Relaxed structures from a DFT study of an O vacancy near the interface of amorphous Al2O3 on amorphous In3GaZn2O8

They can include metastable forms and reference structures, such as a clean host or a free molecule. Learned potentials proposed many of the starting structures, and made any amorphous part.

A periodic cell (Al52Ga10In30O157Zn20), relaxed in HSE06:
269
Lattice="11 0 0 0 11 0 0 0 26.1985" pbc="T T T"
O 0.439 10.155 0.161
In 8.36 3.478 0.337
O 7.419 9.416 0.303
Zn 3.743 0.337 0.623
O 5.52 7.108 0.554
In 2.584 3.75 0.651
Zn 6.29 10.971 0.676
O 9.265 5.174 1.012
O 6.009 3.303 1.143
Ga 5.744 5.3 1.111
In 3.453 7.474 1.087
O 1.314 7.752 1.132
In 9.282 9.132 1.157
O 3.861 5.22 1.439
In 0.121 6.041 1.434
Zn 0.09 2.434 1.594
O 9.223 2.25 1.706
O 3.307 9.7 1.696
O 3.352 2.027 1.89
Zn 1.37 9.796 1.92
O 1.079 3.977 2.279
O 9.46 7.488 2.432
O 5.798 0.105 2.534
O 0.889 0.822 2.567
In 5.402 2.155 2.743
Zn 8.493 5.71 2.723
O 8.89 10.492 2.663
O 6.556 5.712 2.777
O 3.919 7.291 3.129
Zn 4.112 5.178 3.433
Ga 10.383 0.097 3.524
Ga 2.39 1.553 3.457
Zn 8.901 2.698 3.534
O 0.591 6.503 3.606
O 0.303 9.451 3.63
In 4.28 9.47 3.558
O 7.179 1.966 3.937
O 9.46 4.487 4.023
Ga 10.229 7.743 4.124
O 4.758 3.51 4.163
O 6.15 8.93 4.206
In 7.279 10.697 4.18
O 3.464 0.315 4.324
In 0.669 4.433 4.311
Zn 2.335 7.116 4.29
O 10.063 1.482 4.632
In 6.461 6.917 4.609
O 2.687 5.283 4.849
O 1.8 2.591 4.873
O 8.568 7.141 5.029
O 2.976 8.689 5.24
Zn 1.232 9.502 5.382
In 6.325 2.886 5.608
O 8.823 10.173 5.635
O 6.876 4.996 5.689
O 10.867 8.113 5.894
Zn 4.327 0.516 6.043
O 6.348 0.504 5.992
In 8.979 4.986 6.057
In 3.124 3.89 6.23
O 0.127 4.863 6.282
O 5.196 6.945 6.291
In 9.172 1.049 6.497
Zn 1.177 1.597 6.507
O 4.53 2.404 6.605
O 8.125 2.944 6.751
In 8.902 8.407 6.854
O 1.177 10.663 6.874
Zn 0.393 6.581 7.061
In 3.908 8.26 7.126
Zn 5.872 5.464 7.32
O 10.619 2.034 7.493
O 4.329 10.296 7.61
O 9.371 6.415 7.65
O 2.138 2.82 7.751
O 1.799 7.763 7.869
O 7.193 8.749 7.989
In 6.452 10.759 7.997
O 4.178 4.711 8.088
Ga 0.943 9.468 8.218
O 8.369 0.561 8.408
In 4.014 2.532 8.699
In 7.781 2.772 8.847
O 10.195 9.139 8.792
O 5.96 1.71 8.927
O 6.832 4.813 8.927
In 0.377 2.995 9.11
O 4.377 8.033 9.229
Zn 8.644 5.588 9.25
O 9.441 3.83 9.71
Zn 2.273 7.512 9.816
O 1.837 9.647 9.833
In 6.556 8.151 9.877
In 3.968 10.104 9.853
O 3.286 1.065 9.994
In 4.816 5.206 10.05
In 9.268 0.086 10.196
O 6.075 10.179 10.188
O 10.882 1.303 10.348
Ga 10.145 8.054 10.339
O 1.805 3.759 10.388
O 8.498 7.194 10.409
O 0.522 6.919 10.638
Zn 1.532 0.431 10.669
O 4.608 3.26 10.715
Zn 5.956 1.649 10.929
O 7.966 1.675 10.891
O 3.199 6.314 11.051
O 5.993 6.517 11.134
O 9.831 9.514 11.521
Ga 2.973 2.795 11.56
In 1.408 5.325 11.837
In 9.212 2.975 11.863
O 3.707 9.537 12.019
Zn 7.845 6.405 12.147
O 2.092 1.337 12.315
In 4.462 7.489 12.284
O 10.839 3.998 12.418
O 7.931 4.538 12.6
O 5.338 1.225 12.695
O 6.204 8.549 12.721
O 2.883 4.119 12.843
Zn 5.506 10.338 12.791
O 10.014 1.423 13.316
Ga 9.9 8.969 13.303
O 8.672 7.588 13.507
Ga 0.834 1.453 13.605
In 2.448 9.45 13.662
O 0.604 8.393 13.751
O 0.872 5.678 13.999
O 3.397 7.528 14.009
Al 10.944 4.224 14.14
Ga 5.89 2.043 14.213
O 5.669 3.885 14.252
Al 7.516 4.212 14.283
Zn 3.842 4.486 14.364
O 7.693 2.415 14.478
In 7.101 8.507 14.594
O 1.337 10.964 14.572
O 0.919 2.894 14.749
O 6.343 10.457 14.683
O 9.409 9.941 14.823
Al 0.728 7.088 14.947
O 9.426 4.504 14.996
In 9.131 1.087 15.215
O 7.262 5.693 15.359
O 3.033 9.373 15.734
O 5.235 1.57 15.935
O 4.035 5.76 15.912
Al 8.958 5.954 15.938
O 10.184 7.251 15.859
Al 3.619 7.625 15.853
O 5.604 7.672 15.952
O 1.9 6.866 16.215
Al 6.138 0.063 16.296
O 2.99 3.52 16.299
Al 9.745 8.96 16.295
Al 1.795 10.524 16.273
Al 5.755 5.847 16.397
Al 1.199 2.644 16.505
O 8.058 8.482 16.617
O 10.363 2.072 16.699
Al 2.366 5.186 16.702
O 7.814 0.41 16.801
O 2.017 1.141 16.899
O 0.257 9.722 16.947
Al 4.525 2.866 16.96
O 0.626 4.307 17.075
O 5.722 4.178 17.235
Al 9.761 3.575 17.437
O 5.48 9.849 17.395
O 8.874 5.151 17.515
Al 6.52 8.277 17.486
O 8.026 2.884 17.863
O 3.828 7.759 17.856
O 6.613 6.408 17.966
Al 7.258 4.463 18.113
O 2.561 10.262 18.226
Al 4.061 9.413 18.333
Al 7.898 1.225 18.359
O 4.182 2.024 18.453
O 2.519 5.314 18.453
Al 2.516 1.135 18.721
Al 0.803 9.628 18.683
O 1.404 2.576 18.839
Al 2.679 6.976 18.934
Al 1.077 4.382 19.082
O 6.45 0.605 19.185
O 10.17 3.503 19.233
O 1.295 8.005 19.159
O 6.805 8.554 19.24
O 10.132 9.106 19.31
O 9.308 0.894 19.384
O 0.004 5.756 19.484
O 0.759 0.213 19.585
Al 10.866 1.86 19.56
Al 7.194 6.827 19.687
O 7.48 4.753 19.873
Al 10.642 7.449 19.928
Al 5.042 1.539 19.955
Al 9.409 5.054 20.023
O 8.897 6.822 20.064
O 4.504 9.384 20.127
Al 6.356 9.998 20.291
Al 9.46 10.372 20.292
O 3.336 0.881 20.405
O 3.418 6.802 20.521
O 5.876 2.844 20.945
O 1.811 4.337 20.889
O 5.906 6.407 20.857
O 7.943 10.235 21.086
O 0.408 1.92 21.302
Al 6.094 4.654 21.283
Al 4.798 7.786 21.264
O 5.532 0.375 21.409
Al 0.918 0.209 21.482
Al 3.769 10.479 21.498
Al 2.924 5.52 21.609
O 0.148 7.439 21.629
O 2.047 9.859 21.582
O 9.765 4.671 21.73
O 10.381 10.432 21.772
O 6.147 8.794 21.919
Al 1.355 3.125 22.078
O 4.328 4.571 22.159
Al 6.403 1.711 22.279
Al 1.672 8.179 22.402
Al 0.135 5.791 22.575
O 3.61 8.311 22.553
Al 7.522 9.54 22.647
O 8.091 2.176 22.721
O 7.15 4.793 22.785
O 1.922 6.345 22.792
Al 8.717 3.902 22.928
O 2.745 2.416 22.968
O 0.686 4.095 23.326
O 3.958 10.918 23.337
O 0.982 0.433 23.482
Al 4.09 3.426 23.489
O 8.947 8.907 23.468
Al 10.42 10.013 23.468
O 6.983 0.005 23.636
O 5.522 2.39 23.692
Al 2.626 0.891 23.872
O 0.706 8.812 23.868
O 10.09 6.029 23.954
O 4.986 6.391 23.994
Al 6.546 5.753 24.165
Al 4.082 7.83 24.17
Al 8.294 1.236 24.261
Al 5.349 10.71 24.424
Al 9.271 7.431 24.462
O 9.759 0.315 24.586
O 9.304 3.526 24.573
O 5.373 8.979 24.719
O 7.558 7.079 24.791
Al 0.02 4.01 24.936
O 4.021 3.463 25.277
O 2.787 8.044 25.326
Al 0.508 0.692 25.351
Al 5.781 2.939 25.52
O 6.589 4.615 25.511
O 2.374 0.816 25.563
O 7.3 1.856 25.591
Al 0.978 8.478 25.643
O 0.365 2.414 25.814
Al 6.511 8.129 25.773
O 10.168 7.954 25.869
O 1.054 4.981 26.001

A periodic cell (Al104Ga20In60O315Zn40, charge +2), relaxed in HSE06:
539
Lattice="11 11 0 -11 11 0 0 0 26.1985" pbc="T T T"
O 0.524 21.124 0.129
O -3.384 9.53 0.237
O 7.51 9.453 0.248
O 0.315 9.998 0.239
O -5.598 7.307 0.33
In -2.652 14.536 0.294
In -2.813 3.533 0.397
In 2.584 3.749 0.649
O 5.559 7.151 0.615
Zn -7.219 11.263 0.746
In 2.602 14.724 0.678
Zn 6.933 11.225 0.777
Zn 3.602 11.299 0.782
Ga -5.28 5.464 0.94
O -1.806 5.186 0.978
Zn -3.545 11.381 0.999
O 6.04 14.19 1.049
In 3.473 7.426 1.127
In -1.593 8.999 1.064
O -4.906 14.41 1.11
O -1.715 16.112 1.121
Ga -5.237 16.34 1.133
In 3.405 18.497 1.105
O 1.271 18.71 1.122
In -1.69 20.045 1.14
O 1.32 7.667 1.166
O 3.871 5.217 1.445
In 0.093 5.958 1.423
O -5.427 11.494 1.436
O 3.879 16.261 1.368
In 0.128 16.981 1.448
Zn 0.082 2.354 1.574
O -1.93 13.103 1.615
Zn -0.01 13.39 1.617
O -1.792 2.272 1.666
O -7.746 9.635 1.777
O 3.266 9.644 1.768
Zn -9.682 9.779 1.934
O 3.311 13.016 1.915
O -7.771 13.086 1.896
Zn 1.333 9.637 1.971
O 0.989 3.981 2.253
O 1.022 14.911 2.279
O -1.531 7.451 2.415
O 5.873 11.138 2.41
O -1.559 18.45 2.428
O -2.222 10.489 2.548
O -4.493 5.809 2.636
O 8.868 10.503 2.571
O -10.132 11.772 2.606
O 0.839 11.792 2.565
In -5.687 13.171 2.596
Zn -2.55 5.704 2.7
In 5.404 13.146 2.711
O -4.458 16.726 2.814
Zn -2.527 16.678 2.795
O -7.109 7.234 3.159
O 3.921 7.248 3.181
Ga -0.69 11.066 3.449
Zn 4.152 16.169 3.39
Zn -2.096 2.696 3.507
Zn 4.137 5.158 3.457
Ga 10.324 11.06 3.542
Ga -8.629 12.535 3.477
Ga 2.349 12.519 3.473
Zn -2.243 13.61 3.484
O 0.573 6.477 3.625
O 0.202 9.426 3.631
In 4.24 9.417 3.614
O 0.546 17.442 3.611
O 0.244 20.41 3.631
In -6.862 9.364 3.652
O -3.964 12.716 3.808
O 7.182 12.965 3.928
O -1.585 4.501 4.012
O -4.877 9.017 4.001
O -1.613 15.354 4.029
Ga -0.803 7.692 4.133
O -6.187 14.473 4.091
O 4.78 14.511 4.108
Ga -0.806 18.698 4.123
O 6.125 8.946 4.226
In 7.245 10.712 4.154
O -7.37 11.36 4.233
In 0.649 4.404 4.297
Zn 2.313 7.066 4.32
O 3.5 11.317 4.299
In 0.62 15.361 4.315
Zn 2.282 18.037 4.324
In -3.652 10.625 4.366
In -4.552 6.958 4.539
O -0.969 1.475 4.622
In 6.428 6.913 4.622
O -1.115 12.401 4.574
O 2.682 5.224 4.84
O 2.667 16.21 4.797
O 1.78 2.551 4.893
O 1.749 13.535 4.891
O -2.487 7.201 5.002
O -2.461 18.091 5.006
O 2.908 8.679 5.243
O -8.117 8.656 5.252
Zn 1.151 9.468 5.398
Zn 1.127 20.469 5.406
In -4.712 13.822 5.54
O -4.147 5.023 5.626
O 8.829 10.163 5.575
In 6.305 13.905 5.581
O -2.143 10.124 5.725
O -4.161 15.947 5.68
O -0.154 8.05 5.898
O -0.18 19.069 5.891
Zn 4.344 11.522 6.034
O 6.366 11.52 5.994
In -2.042 4.932 6.061
Zn -6.677 11.509 6.059
O -4.646 11.481 6.051
In -2.059 15.918 6.068
O -5.806 7.013 6.213
In 3.048 3.897 6.299
O 0.128 4.822 6.27
O 5.144 6.908 6.275
In 3.085 14.904 6.255
O 0.096 15.861 6.261
Zn 1.127 1.586 6.531
In 9.126 12.044 6.489
In -1.782 12.021 6.557
Zn 1.211 12.565 6.567
O -6.509 13.405 6.582
O 4.512 13.418 6.578
O -2.91 2.961 6.745
O -2.927 13.877 6.711
In -2.126 19.387 6.84
In -2.088 8.348 6.921
O -9.851 10.65 6.876
O 1.069 10.643 6.883
Zn 0.391 6.534 7.065
In -7.127 8.24 7.148
In 3.884 8.244 7.125
Zn 0.342 17.559 7.09
Zn -5.139 5.507 7.263
Zn -5.169 16.416 7.302
O -0.381 13.151 7.426
O -0.437 2.061 7.485
O -1.649 6.347 7.634
O -6.681 10.27 7.594
O 4.319 10.282 7.576
O -1.674 17.377 7.637
O 2.101 2.782 7.79
O 2.139 13.814 7.776
O 1.786 7.732 7.871
O 7.16 8.731 7.942
O 1.773 18.749 7.863
O -3.822 8.719 8.002
In 6.439 10.751 7.998
O 4.162 15.755 8.03
O 4.133 4.692 8.093
In -4.544 10.735 8.053
Ga 0.918 9.431 8.233
Ga 0.917 20.46 8.232
O 8.356 11.556 8.411
O -2.617 11.556 8.454
In -7.002 13.496 8.701
In 4.022 13.525 8.688
O -0.82 9.053 8.774
In -3.254 13.765 8.834
O -0.832 20.106 8.764
O -4.201 4.838 8.885
O -5.058 12.69 8.94
O 5.959 12.714 8.922
In 7.77 13.781 8.852
O -4.205 15.791 8.915
In 0.336 2.981 9.135
In 0.346 14.006 9.127
O -6.618 8.001 9.217
O 4.368 8.015 9.211
Zn -2.385 5.579 9.266
Zn -2.397 16.578 9.256
O -1.591 3.828 9.743
O -1.601 14.816 9.709
Zn 2.24 7.5 9.832
In 6.536 8.127 9.841
O -9.178 9.62 9.838
O 1.828 9.623 9.83
In 3.967 10.075 9.848
Zn 2.223 18.516 9.826
In -4.449 8.124 9.898
In -7.04 10.067 9.867
O 3.306 12.03 9.947
O -7.718 12.016 9.97
In 4.775 16.242 10.008
In 4.768 5.206 10.053
O -4.927 10.151 10.196
O 6.082 10.156 10.159
In 9.229 11.103 10.225
O -0.12 1.269 10.328
In -1.771 11.123 10.291
O -0.102 12.264 10.272
Ga -0.893 19.058 10.335
O 1.745 3.771 10.421
O -2.517 7.178 10.424
Ga -0.876 8.048 10.365
O 1.776 14.798 10.38
O -2.537 18.193 10.395
Zn 1.558 11.438 10.636
O 0.476 17.913 10.625
O 0.498 6.915 10.67
Zn -9.465 11.422 10.671
O -6.442 14.253 10.707
O 4.576 14.284 10.678
Zn -5.087 12.674 10.949
O -3.072 12.7 10.921
Zn 5.928 12.658 10.92
O 7.948 12.697 10.911
O 3.174 17.336 11.04
O 3.172 6.316 11.062
O -5.023 6.49 11.146
O 5.965 6.512 11.12
O -1.188 9.516 11.535
O -1.191 20.517 11.516
Ga -8.069 13.83 11.584
Ga 2.951 13.859 11.557
In 1.378 16.358 11.842
In -1.815 2.98 11.935
In 1.365 5.338 11.884
In -1.851 14.022 11.896
O -7.285 9.521 12.02
O 3.712 9.535 12.008
Zn -3.163 6.423 12.181
Zn -3.192 17.456 12.161
In -6.541 7.467 12.303
In 4.452 7.479 12.297
O -8.913 12.346 12.308
O 2.087 12.382 12.27
O -0.186 15.004 12.408
O -0.199 4.013 12.507
O -3.093 15.587 12.62
O -3.047 4.573 12.687
O -4.791 8.534 12.726
O 6.204 8.529 12.732
O -5.675 12.22 12.708
O 5.331 12.214 12.677
Zn -5.488 10.331 12.787
Zn 5.508 10.324 12.783
O 2.884 15.175 12.833
O 2.878 4.152 12.856
O -0.974 1.414 13.322
Ga -1.091 8.98 13.329
O -0.994 12.421 13.28
Ga -1.085 19.984 13.309
O -2.317 7.599 13.525
O -2.32 18.608 13.509
Ga 0.848 1.448 13.623
Ga 0.825 12.483 13.56
In -8.536 9.448 13.674
In 2.454 9.469 13.66
O 0.616 19.402 13.744
O 0.612 8.41 13.761
O 0.868 5.691 14.042
O 3.388 7.564 14.018
O 0.845 16.705 13.976
O 3.397 18.525 14.021
Al -0.071 15.249 14.128
Al -0.025 4.218 14.235
Ga -5.104 13.042 14.22
Ga 5.89 13.011 14.201
Al -3.573 4.202 14.315
O -5.332 14.883 14.257
O 5.626 14.861 14.267
Al -3.502 15.231 14.298
Zn 3.835 4.446 14.401
O -3.294 13.428 14.45
Zn 3.794 15.478 14.403
O 1.351 11.007 14.537
O 7.695 13.421 14.456
In -3.883 8.529 14.6
In 7.118 8.532 14.6
O -9.647 10.955 14.579
O -4.631 10.481 14.668
O 6.348 10.482 14.671
O 0.929 13.925 14.706
O 0.978 2.878 14.764
O -1.591 9.955 14.844
O 9.435 9.952 14.834
Al 0.738 7.115 14.974
O -1.569 15.512 15.019
Al 0.736 18.102 14.951
O -1.473 4.439 15.249
In -1.862 12.098 15.203
In 9.154 12.097 15.226
O -3.704 5.67 15.39
O -3.735 16.708 15.371
O 3.04 9.419 15.745
O -7.944 9.371 15.752
O 4.041 5.789 15.902
O -0.803 7.281 15.885
Al -7.376 7.628 15.869
O -5.382 7.674 15.943
Al 3.623 7.659 15.859
O 5.607 7.703 15.946
O 5.239 12.576 15.926
O 4.045 16.781 15.94
Al -2.037 16.976 15.947
O -0.808 18.266 15.861
Al -2.026 5.988 16.011
O -5.736 12.585 15.955
O 1.916 6.901 16.235
Al 1.802 10.584 16.24
O 1.908 17.874 16.215
O 3.037 3.53 16.298
Al -1.251 8.986 16.334
Al -9.191 10.515 16.282
Al -4.84 11.075 16.286
Al 6.149 11.08 16.294
O 3.011 14.559 16.277
Al -1.234 19.974 16.31
Al -5.237 5.86 16.408
Al 5.753 5.874 16.399
Al 1.26 2.635 16.535
Al 1.213 13.677 16.452
O -2.94 8.472 16.622
O 8.066 8.506 16.619
O -0.581 2.056 16.696
Al 2.39 5.205 16.692
O -0.614 13.098 16.658
O -3.172 11.426 16.807
O 7.829 11.42 16.78
Al 2.389 16.222 16.756
O 0.286 9.774 16.913
O -8.914 12.125 16.893
O 2.073 12.201 16.858
Al 4.558 13.901 16.924
O 0.687 4.334 17.025
Al -6.45 13.872 16.994
O 0.292 20.704 16.977
O 0.677 15.314 17.094
O -5.274 15.206 17.243
O 5.748 15.192 17.212
Al -1.206 3.637 17.275
O -5.49 9.86 17.374
O 5.47 9.884 17.395
Al -1.23 14.587 17.418
Al -4.489 8.273 17.482
Al 6.514 8.309 17.475
O -2.101 16.176 17.527
O -2.096 5.222 17.609
O 3.832 7.799 17.849
O -2.972 13.918 17.831
O 8.06 13.92 17.752
O -7.123 7.761 17.911
O -4.389 6.403 17.972
O -4.377 17.44 17.954
Al -3.722 4.472 18.098
Al -3.734 15.499 18.104
Al -6.888 9.43 18.341
Al 4.037 9.455 18.32
O -8.406 10.255 18.265
O 2.547 10.35 18.256
Al 7.925 12.278 18.316
O 2.558 5.326 18.442
Al -3.12 12.27 18.352
O 4.236 13.111 18.446
O -6.804 13.034 18.492
O 2.561 16.33 18.512
Al 0.819 9.637 18.645
Al -8.463 12.134 18.723
Al 2.621 12.231 18.662
Al 0.864 20.618 18.727
O 1.446 2.597 18.773
Al 2.688 6.991 18.918
O 1.409 13.542 18.878
Al 1.097 4.395 19.041
O -0.785 3.529 19.115
O 6.47 11.674 19.143
Al 1.097 15.377 19.095
Al 2.799 17.974 19.068
O 1.328 8.042 19.157
O -4.252 8.536 19.232
O 6.806 8.597 19.219
O -0.876 9.065 19.172
O -4.567 11.648 19.195
O -0.81 14.511 19.204
O 1.372 18.984 19.226
O 9.32 11.923 19.348
O -0.808 20.122 19.342
O 0.05 5.79 19.425
O -1.737 11.957 19.393
Al -0.12 1.895 19.485
O 0.034 16.759 19.482
O -10.224 11.258 19.556
Al -0.147 12.869 19.581
Al -3.793 6.843 19.672
O 0.563 11.124 19.654
Al -3.787 17.88 19.661
O -3.507 4.728 19.857
Al -1.563 5.06 19.885
Al -0.349 7.459 19.881
O -3.509 15.796 19.859
Al -0.334 18.449 19.918
O -2.088 6.826 20.025
Al -5.961 12.557 20.013
Al 5.093 12.607 19.966
Al -1.579 16.068 19.977
O -2.082 17.842 20.016
O 4.491 9.421 20.112
O -6.42 9.562 20.1
Al -4.613 10.056 20.199
Al 6.344 10.054 20.24
Al -1.409 10.39 20.175
Al 9.463 10.407 20.263
O -7.648 11.867 20.447
O 3.349 11.951 20.359
O 3.403 6.837 20.517
O 3.553 17.758 20.674
O 5.913 6.483 20.822
O 1.831 4.346 20.869
O -2.963 10.015 20.871
O -5.134 13.956 20.889
O 1.826 15.312 20.923
O -4.931 6.414 20.979
O 7.933 10.241 21.023
O 5.927 13.861 21.006
O 0.424 1.972 21.244
Al -4.881 15.755 21.249
Al 4.781 7.835 21.254
Al -7.506 10.28 21.331
O 0.4 12.901 21.322
Al 6.248 15.625 21.311
O -9.179 9.76 21.418
Al 3.769 10.566 21.441
O 5.542 11.412 21.359
Al 0.872 11.183 21.502
Al -10.132 11.266 21.486
O -1.175 4.666 21.585
Al 2.92 5.543 21.593
O 0.142 7.462 21.602
O 2.061 9.879 21.571
O -5.151 11.487 21.56
O 0.074 18.433 21.644
O -1.171 15.642 21.657
Al 2.919 16.472 21.692
Al -6.075 7.515 21.776
O -0.683 10.411 21.799
O 10.311 10.545 21.792
O 6.109 8.836 21.939
Al 1.375 3.141 22.062
Al 1.344 14.1 22.103
O 4.364 4.671 22.165
O -4.848 8.947 22.161
Al -4.465 12.996 22.23
Al 6.528 12.668 22.335
O 4.322 15.568 22.308
Al 1.695 8.156 22.378
Al 1.581 19.169 22.38
Al 0.082 5.771 22.472
Al -3.136 9.482 22.497
Al 0.081 16.779 22.528
O 3.584 8.243 22.582
O -7.472 8.471 22.556
Al 7.494 9.614 22.604
O 8.177 13.328 22.724
O 1.852 6.296 22.777
O -2.819 13.317 22.784
O -3.818 15.888 22.752
O 1.864 17.361 22.797
O -3.806 4.872 22.859
Al -2.138 4.163 23
O -7.057 10.908 22.992
O 2.7 13.351 23.023
O -8.198 13.527 22.986
Al -2.171 15.135 23.032
Al -5.396 10.385 23.214
O 0.601 4.051 23.31
O 3.942 10.909 23.273
O 0.668 15.092 23.349
O -1.868 8.78 23.435
O 8.895 8.942 23.448
O -9.847 11.497 23.395
Al -0.659 21.009 23.443
Al -0.483 9.976 23.487
O -3.692 10.862 23.548
O 6.963 11.081 23.518
O 0.941 11.37 23.48
Al 4.097 14.317 23.516
Al -6.86 14.534 23.502
O -5.924 6.795 23.555
O -1.248 5.838 23.733
O 5.555 13.344 23.693
O -5.414 13.498 23.663
O -1.203 16.977 23.75
Al -8.189 11.931 23.77
O 0.667 19.855 23.844
O 0.8 8.777 23.887
Al 2.589 11.791 23.892
Al -4.511 5.898 24.137
O 4.974 6.411 24.099
Al -4.448 16.813 24.145
Al 4.096 7.871 24.206
Al -6.942 8.108 24.223
Al -2.649 12.197 24.207
Al 5.374 10.776 24.31
Al 8.648 12.6 24.285
Al -1.778 7.317 24.439
Al -1.8 18.445 24.398
O 9.915 11.378 24.549
O -1.619 3.352 24.641
O -1.203 11.261 24.644
O -5.695 9.327 24.692
O -1.608 14.534 24.652
O -3.523 7.25 24.768
O 5.324 9.079 24.8
O -3.487 18.148 24.81
Al 0.123 3.801 24.959
Al 0.121 14.834 24.98
Al -10.277 11.595 25.265
O 3.975 14.33 25.3
O -6.928 14.467 25.3
O 2.744 19.055 25.329
O 2.807 7.979 25.383
Al 0.486 11.568 25.416
O -4.318 15.625 25.429
O -4.531 4.816 25.527
O -8.361 11.638 25.461
Al -5.155 13.988 25.477
Al 1.015 8.337 25.637
O 2.308 11.549 25.573
O -3.675 12.801 25.565
O 7.458 12.789 25.605
Al 5.644 13.5 25.564
Al 0.956 19.458 25.618
Al -4.512 8.443 25.707
O 0.616 2.294 25.829
O -0.736 7.682 25.794
Al 6.491 8.209 25.8
O 5.168 11.71 25.817
O -0.826 18.896 25.792
O 0.432 13.298 25.878
O 1.03 4.924 25.963
O 1.055 15.917 26.007
